Relaxed structures: RbKMg2H6

In RbKMg2H6, one K atom in 4 was replaced by Na, Cs or Ba. All runs used one cell of 40 atoms, in which the atoms and the lattice relaxed.

RbKMg2H6 (P4/mmm), relaxed in r2SCAN+SOC:
{"group": "P4/mmm", "cell": {"a": 4.045, "c": 8.093}, "sites": [["H", "1c", 0.5, 0.5, 0], ["H", "1d", 0.5, 0.5, 0.5], ["H", "4i", 0, 0.5, 0.2564], ["K", "1b", 0, 0, 0.5], ["Mg", "2h", 0.5, 0.5, 0.2551], ["Rb", "1a", 0, 0, 0]]}

Na substituting for K in RbKMg2H6 (P4/mmm), 1 in 4, relaxed in r2SCAN:
{"group": "I4/mmm", "cell": {"a": 8.056, "c": 16.112}, "sites": [["H", "8f", 0.25, 0.25, 0.25], ["H", "8h", 0.2478, 0.2478, 0], ["H", "16n", 0, 0.2467, 0.1204], ["H", "16n", 0, 0.2516, 0.379], ["K", "2b", 0, 0, 0.5], ["K", "4c", 0, 0.5, 0], ["Mg", "16m", 0.2483, 0.2483, 0.1215], ["Na", "2a", 0, 0, 0], ["Rb", "4d", 0, 0.5, 0.25], ["Rb", "4e", 0, 0, 0.2508]]}

Na substituting for K in RbKMg2H6 (P4/mmm), 1 in 4, relaxed in PBEsol:
{"group": "I4/mmm", "cell": {"a": 8.015, "c": 16.029}, "sites": [["H", "8f", 0.25, 0.25, 0.25], ["H", "8h", 0.2483, 0.2483, 0], ["H", "16n", 0, 0.2472, 0.1211], ["H", "16n", 0, 0.2515, 0.3785], ["K", "2b", 0, 0, 0.5], ["K", "4c", 0, 0.5, 0], ["Mg", "16m", 0.2485, 0.2485, 0.1221], ["Na", "2a", 0, 0, 0], ["Rb", "4d", 0, 0.5, 0.25], ["Rb", "4e", 0, 0, 0.2506]]}

Na substituting for K in RbKMg2H6 (P4/mmm), 1 in 4, relaxed in r2SCAN+SOC:
{"group": "I4/mmm", "cell": {"a": 8.056, "c": 16.111}, "sites": [["H", "8f", 0.25, 0.25, 0.25], ["H", "8h", 0.2478, 0.2478, 0], ["H", "16n", 0, 0.2467, 0.1204], ["H", "16n", 0, 0.2516, 0.379], ["K", "2b", 0, 0, 0.5], ["K", "4c", 0, 0.5, 0], ["Mg", "16m", 0.2483, 0.2483, 0.1216], ["Na", "2a", 0, 0, 0], ["Rb", "4d", 0, 0.5, 0.25], ["Rb", "4e", 0, 0, 0.2508]]}

Cs substituting for K in RbKMg2H6 (P4/mmm), 1 in 4, relaxed in r2SCAN:
{"group": "I4/mmm", "cell": {"a": 8.161, "c": 16.316}, "sites": [["Cs", "2a", 0, 0, 0], ["H", "8f", 0.25, 0.25, 0.25], ["H", "8h", 0.244, 0.244, 0.5], ["H", "16n", 0, 0.2469, 0.3764], ["H", "16n", 0, 0.257, 0.1243], ["K", "2b", 0, 0, 0.5], ["K", "4c", 0, 0.5, 0], ["Mg", "16m", 0.2465, 0.2465, 0.3759], ["Rb", "4d", 0, 0.5, 0.25], ["Rb", "4e", 0, 0, 0.2479]]}

Cs substituting for K in RbKMg2H6 (P4/mmm), 1 in 4, relaxed in PBEsol:
{"group": "I4/mmm", "cell": {"a": 8.107, "c": 16.209}, "sites": [["Cs", "2a", 0, 0, 0], ["H", "8f", 0.25, 0.25, 0.25], ["H", "8h", 0.2449, 0.2449, 0.5], ["H", "16n", 0, 0.2472, 0.3762], ["H", "16n", 0, 0.2561, 0.1245], ["K", "2b", 0, 0, 0.5], ["K", "4c", 0, 0.5, 0], ["Mg", "16m", 0.2472, 0.2472, 0.3757], ["Rb", "4d", 0, 0.5, 0.25], ["Rb", "4e", 0, 0, 0.2483]]}

Cs substituting for K in RbKMg2H6 (P4/mmm), 1 in 4, relaxed in r2SCAN+SOC:
{"group": "I4/mmm", "cell": {"a": 8.16, "c": 16.315}, "sites": [["Cs", "2a", 0, 0, 0], ["H", "8f", 0.25, 0.25, 0.25], ["H", "8h", 0.244, 0.244, 0.5], ["H", "16n", 0, 0.2469, 0.3764], ["H", "16n", 0, 0.257, 0.1244], ["K", "2b", 0, 0, 0.5], ["K", "4c", 0, 0.5, 0], ["Mg", "16m", 0.2465, 0.2465, 0.3759], ["Rb", "4d", 0, 0.5, 0.25], ["Rb", "4e", 0, 0, 0.2479]]}

Ba substituting for K in RbKMg2H6 (P4/mmm), 1 in 4, relaxed in r2SCAN:
{"group": "I4/mmm", "cell": {"a": 8.189, "c": 16.341}, "sites": [["Ba", "2a", 0, 0, 0], ["H", "8f", 0.25, 0.25, 0.25], ["H", "8h", 0.2421, 0.2421, 0], ["H", "16n", 0, 0.2435, 0.119], ["H", "16n", 0, 0.2503, 0.3787], ["K", "2b", 0, 0, 0.5], ["K", "4c", 0, 0.5, 0], ["Mg", "16m", 0.2475, 0.2475, 0.3762], ["Rb", "4d", 0, 0.5, 0.25], ["Rb", "4e", 0, 0, 0.2504]]}

Ba substituting for K in RbKMg2H6 (P4/mmm), 1 in 4, relaxed in PBEsol:
{"group": "I4/mmm", "cell": {"a": 8.132, "c": 16.225}, "sites": [["Ba", "2a", 0, 0, 0], ["H", "8f", 0.25, 0.25, 0.25], ["H", "8h", 0.2405, 0.2405, 0], ["H", "16n", 0, 0.2421, 0.1188], ["H", "16n", 0, 0.2509, 0.3786], ["K", "2b", 0, 0, 0.5], ["K", "4c", 0, 0.5, 0], ["Mg", "16m", 0.2482, 0.2482, 0.376], ["Rb", "4d", 0, 0.5, 0.25], ["Rb", "4e", 0, 0, 0.2508]]}

Ba substituting for K in RbKMg2H6 (P4/mmm), 1 in 4, relaxed in r2SCAN+SOC:
{"group": "I4/mmm", "cell": {"a": 8.188, "c": 16.339}, "sites": [["Ba", "2a", 0, 0, 0], ["H", "8f", 0.25, 0.25, 0.25], ["H", "8h", 0.2421, 0.2421, 0], ["H", "16n", 0, 0.2435, 0.119], ["H", "16n", 0, 0.2503, 0.3787], ["K", "2b", 0, 0, 0.5], ["K", "4c", 0, 0.5, 0], ["Mg", "16m", 0.2476, 0.2476, 0.3762], ["Rb", "4d", 0, 0.5, 0.25], ["Rb", "4e", 0, 0, 0.2504]]}
